Relaxed point defects in Bi3GaO6 (Cmc21)

Each is one defect in a periodic cell, named by the atoms that it adds and removes. Nearby atoms may have rearranged, and its site needn't be the most stable one. Unless it was free, the lattice is the bulk crystal's, which may come from another functional.

One interstitial H atom (Bi24Ga8HO48, charge +1), relaxed in r2SCAN:
81
Lattice="0 0 10.8946 -9.5159 0 5.4473 0 -11.87 0" pbc="T T T"
Ga -0.071 -3.67 0.329
O -0.568 -5.353 1
O -1.499 -2.739 1.102
O -0.006 -8.432 1.175
O -1.333 -11.481 1.612
Bi -1.839 -4.774 2.808
Bi -0.021 -1.27 2.813
Bi -2.811 -10.486 2.911
Bi -4.746 -7.212 2.851
Ga -0.192 -8.129 2.951
Ga -4.765 -2.24 3.064
O -0.569 -6.476 3.693
O -5.268 -0.564 3.736
O -6.207 -3.173 3.843
O -1.42 -9.151 3.886
O -4.728 -9.298 4.021
O -3.226 -2.697 3.999
O -3.27 -6.226 4.189
O -6.106 -6.217 4.303
O -1.25 -0.34 4.391
Bi -9.493 -10.686 5.537
Bi -4.686 -4.702 5.514
Bi -6.584 -1.232 5.53
Bi -7.613 -7.259 5.566
Bi -1.763 -7.126 5.577
Bi -2.811 -1.36 5.638
Ga -0.035 -3.652 5.748
Ga -4.88 -9.56 5.823
O -5.305 -11.277 6.457
O -0.403 -5.34 6.463
O -6.275 -8.57 6.637
O -1.463 -2.734 6.551
O -3.303 -9.056 6.698
O -8.032 -3.183 6.691
O -4.647 -2.593 6.688
O -8.024 -11.768 6.92
O -3.17 -5.729 6.86
O -1.174 -11.405 7.076
O -5.947 -5.509 7.086
Bi -4.659 -7.117 8.205
Bi -6.492 -10.937 8.326
Bi -2.816 -10.446 8.323
Bi -1.751 -4.726 8.276
Bi -7.575 -4.567 8.306
H -7.338 -8.379 8.419
Ga -0.017 -8.222 8.487
Ga -4.787 -2.343 8.484
O -7.991 -8.514 9.134
O -5.187 -0.644 9.148
O -0.483 -6.525 9.166
O -1.464 -9.117 9.306
O -6.249 -3.217 9.299
O -4.589 -9.322 9.44
O -9.428 -3.42 9.392
O -3.264 -2.832 9.437
O -3.247 -6.034 9.588
O -7.967 -0.411 9.602
O -6.019 -6.338 9.754
O -1.299 -0.342 9.791
Bi -9.415 -10.671 10.99
Bi -1.807 -7.141 10.96
Bi -4.708 -4.746 10.966
Bi -2.852 -1.391 11.04
Bi -6.594 -1.354 11.053
Ga -4.746 -9.586 11.237
Bi -7.476 -7.167 11.152
O -5.129 -11.257 11.985
O -6.232 -8.68 11.956
O -9.383 -8.536 12.145
O -7.996 -3.09 12.098
O -3.26 -9.021 12.243
O -4.631 -2.614 12.186
O -7.94 -11.786 12.313
O -3.334 -5.791 12.369
O -6.202 -5.66 12.394
Bi -6.495 -10.718 13.697
Bi -9.494 -1.205 13.707
Bi -7.577 -4.516 13.79
O -7.997 -8.673 14.891
O -9.395 -3.368 14.882
O -8.025 -0.221 15.072

One interstitial H atom (Bi24Ga8HO48, charge -1), loosely relaxed in r2SCAN:
81
Lattice="0 0 10.8946 -9.5159 0 5.4473 0 -11.87 0" pbc="T T T"
Bi -0.023 -10.642 0.065
O -0.075 -8.49 1.25
O -1.503 -3.126 1.277
O -1.507 -11.634 1.419
Bi -2.934 -10.629 2.822
Bi -4.809 -7.16 2.779
Bi -0.041 -1.211 2.801
Bi -1.953 -4.559 2.869
Ga -4.735 -2.263 3.038
O -4.277 -0.581 3.731
O -3.307 -3.204 3.821
O -4.791 -9.188 3.9
O -1.527 -8.746 3.934
O -0.101 -3.347 3.982
O -6.274 -2.763 3.965
O -6.277 -6.128 4.139
O -1.521 -0.164 4.15
O -3.463 -6.3 4.296
H -6.285 -10.805 5.122
Bi -7.736 -7.102 5.546
Bi -4.783 -4.7 5.523
Bi -2.98 -1.176 5.536
Bi -0.022 -10.652 5.562
Bi -2.069 -7.412 5.607
Bi -6.716 -1.347 5.603
Ga -5.002 -9.78 5.674
Ga -9.498 -3.646 5.777
O -4.249 -11.355 6.492
O -3.443 -8.8 6.47
O -9.04 -5.339 6.462
O -8.064 -2.74 6.586
O -0.107 -8.532 6.706
O -1.51 -3.155 6.713
O -4.833 -2.589 6.701
O -1.535 -11.666 6.879
O -6.264 -8.939 6.857
O -6.276 -5.713 6.873
O -3.455 -5.582 7.009
O -8.248 -11.483 7.068
Bi -3.002 -10.648 8.212
Bi -4.832 -7.204 8.22
Bi -0.068 -1.215 8.244
Bi -7.736 -4.74 8.264
Bi -1.95 -4.574 8.313
Bi -6.732 -10.46 8.357
Ga -9.497 -8.195 8.495
Ga -4.726 -2.268 8.492
O -9.047 -6.512 9.179
O -4.294 -0.584 9.192
O -8.081 -9.125 9.327
O -3.291 -3.206 9.271
O -4.887 -9.277 9.436
O -1.502 -8.687 9.412
O -0.119 -3.381 9.428
O -6.263 -2.778 9.429
O -6.294 -6.16 9.585
O -1.531 -0.155 9.592
O -3.49 -6.322 9.776
O -8.23 -0.372 9.78
Bi -4.787 -4.706 10.943
Bi -1.944 -7.286 11.031
Bi -7.75 -7.096 11.005
Bi -2.984 -1.123 10.985
Bi -6.709 -1.379 11.06
Ga -4.73 -9.558 11.229
Ga -9.498 -3.662 11.218
O -4.259 -11.254 11.881
O -9.062 -5.343 11.922
O -3.253 -8.675 12.002
O -8.047 -2.756 12.01
O -4.861 -2.557 12.135
O -6.226 -8.995 12.177
O -6.309 -5.682 12.292
O -8.261 -11.527 12.539
O -3.451 -5.524 12.46
Bi -7.73 -4.727 13.716
Bi -6.652 -10.478 13.848
Ga -9.474 -8.196 13.935
O -9.04 -6.508 14.629
O -8.025 -9.09 14.739
O -8.292 -0.427 15.253

One interstitial H atom (Bi24Ga8HO48, atomic moments summing to 0.7 μB), relaxed in r2SCAN:
81
Lattice="0 0 10.8946 -9.5159 0 5.4473 0 -11.87 0" pbc="T T T"
Bi -0.045 -10.658 0.071
O -0.108 -8.488 1.254
O -1.522 -3.151 1.256
O -1.525 -11.677 1.427
Bi -2.951 -10.665 2.813
Bi -4.809 -7.144 2.795
Bi -0.04 -1.207 2.806
Bi -1.953 -4.555 2.877
Ga -4.707 -2.254 3.036
O -4.199 -0.577 3.699
O -3.299 -3.207 3.835
O -6.269 -2.715 3.949
O -4.848 -9.258 3.954
O -1.505 -8.71 3.99
O -0.105 -3.355 3.976
O -6.278 -6.103 4.159
O -1.494 -0.139 4.17
O -3.499 -6.286 4.333
H -6.193 -11.211 5.059
Bi -0.017 -10.633 5.543
Bi -7.747 -7.093 5.549
Bi -4.806 -4.706 5.506
Bi -2.97 -1.144 5.539
Bi -1.966 -7.307 5.608
Bi -6.753 -1.357 5.591
Ga -4.752 -9.604 5.748
Ga -9.508 -3.66 5.765
O -4.225 -11.272 6.444
O -9.041 -5.348 6.449
O -3.316 -8.659 6.549
O -8.067 -2.751 6.579
O -6.252 -9.059 6.723
O -0.105 -8.488 6.7
O -1.526 -3.174 6.693
O -4.897 -2.481 6.678
O -1.52 -11.621 6.883
O -6.296 -5.721 6.872
O -3.511 -5.553 7.05
O -8.239 -11.512 7.054
Bi -4.826 -7.147 8.237
Bi -0.097 -1.23 8.237
Bi -2.969 -10.641 8.269
Bi -6.705 -10.479 8.332
Bi -7.738 -4.724 8.266
Bi -1.975 -4.555 8.325
Ga -9.49 -8.196 8.494
Ga -4.755 -2.233 8.483
O -9.044 -6.509 9.191
O -3.304 -3.164 9.244
O -4.321 -0.555 9.199
O -8.044 -9.114 9.275
O -4.891 -9.279 9.438
O -1.511 -8.71 9.414
O -0.124 -3.376 9.417
O -6.276 -2.781 9.427
O -6.296 -6.096 9.597
O -1.577 -0.148 9.58
O -3.5 -6.307 9.772
O -8.223 -0.36 9.777
Bi -1.962 -7.306 11.045
Bi -7.744 -7.096 10.983
Bi -4.798 -4.703 10.964
Bi -3.007 -1.156 10.981
Bi -6.723 -1.381 11.065
Ga -4.737 -9.591 11.225
Ga -9.501 -3.665 11.214
O -4.274 -11.277 11.906
O -9.031 -5.351 11.902
O -3.29 -8.67 12.002
O -8.064 -2.748 12.015
O -4.855 -2.563 12.14
O -6.265 -9.091 12.177
O -6.285 -5.714 12.319
O -8.238 -11.531 12.541
O -3.473 -5.565 12.489
Bi -7.742 -4.733 13.704
Bi -6.694 -10.49 13.812
Ga -9.482 -8.202 13.942
O -9.022 -6.515 14.621
O -8.055 -9.142 14.736
O -8.376 -0.463 15.278

One O vacancy (Bi24Ga8O47), relaxed in r2SCAN:
79
Lattice="0 0 -10.8946 9.5159 0 16.3419 0 -11.87 0" pbc="T T T"
Bi 0.102 -10.56 -10.601
Bi 0.075 -1.322 -8.059
O 1.438 -8.674 -7.072
O 0.127 -3.287 -6.948
O 1.69 -0.227 -6.931
Bi 3.087 -1.123 -5.455
Bi 1.96 -7.343 -5.329
O 3.235 -8.734 -4.373
O 0.137 -8.597 -4.195
O 1.472 -3.226 -4.205
O 1.495 -11.591 -4.014
O 3.357 -5.641 -3.871
Bi 2.916 -10.66 -2.657
Bi 4.779 -7.193 -2.62
Bi 1.875 -4.558 -2.595
Bi 0.026 -1.189 -2.594
Ga 4.708 -2.349 -2.439
O 4.215 -0.681 -1.752
O 3.26 -3.237 -1.654
O 4.845 -9.292 -1.473
O 1.495 -8.716 -1.462
O 0.105 -3.32 -1.449
O 1.51 -0.168 -1.217
O 3.491 -6.356 -1.097
Bi 3.015 -1.211 -0.009
Bi 1.919 -7.254 0.085
Bi 4.759 -4.702 0.096
Ga 4.635 -9.621 0.3
O 3.979 -11.288 0.834
O 3.238 -8.601 1.058
O 1.518 -3.359 1.23
O 6.146 -9.215 1.264
O 4.905 -2.562 1.254
O 6.305 -5.641 1.381
O 3.502 -5.559 1.647
Bi 2.527 -10.434 2.59
Bi 4.838 -7.203 2.814
Bi 7.686 -4.696 2.832
Bi 6.612 -10.497 2.93
Bi 1.97 -4.609 2.88
Ga 4.816 -2.379 3.06
O 7.981 -9.117 3.777
O 3.302 -3.23 3.758
O 6.347 -2.984 3.981
O 4.639 -0.778 3.957
O 5.059 -9.135 4.075
O 6.281 -6.036 4.085
O 3.535 -6.465 4.349
O 8.195 -0.456 4.317
Bi 7.688 -7.154 5.429
Bi 4.718 -4.738 5.556
Bi 6.73 -1.435 5.553
Ga 4.723 -9.606 5.78
Ga 9.469 -3.707 5.763
O 8.882 -5.388 6.346
O 4.255 -11.289 6.444
O 8.114 -2.736 6.613
O 9.485 -8.433 6.651
O 4.841 -2.658 6.683
O 6.218 -9.161 6.8
O 6.177 -5.721 6.893
O 8.244 -11.5 7.126
Bi 7.665 -4.77 8.179
Bi 6.671 -10.529 8.353
Ga 9.347 -8.2 8.453
O 8.908 -6.522 9.1
O 8.01 -9.188 9.271
O 6.232 -2.794 9.419
O 6.236 -6.123 9.601
O 8.387 -0.598 9.839
Bi 7.716 -7.005 10.977
Bi 6.724 -1.408 11.014
Bi 9.512 -10.625 11.05
Ga 9.462 -3.639 11.18
O 9.028 -5.361 11.749
O 8.02 -2.753 11.994
O 8.223 -11.454 12.522
Ga 9.463 -8.284 13.928
O 9.03 -6.592 14.607
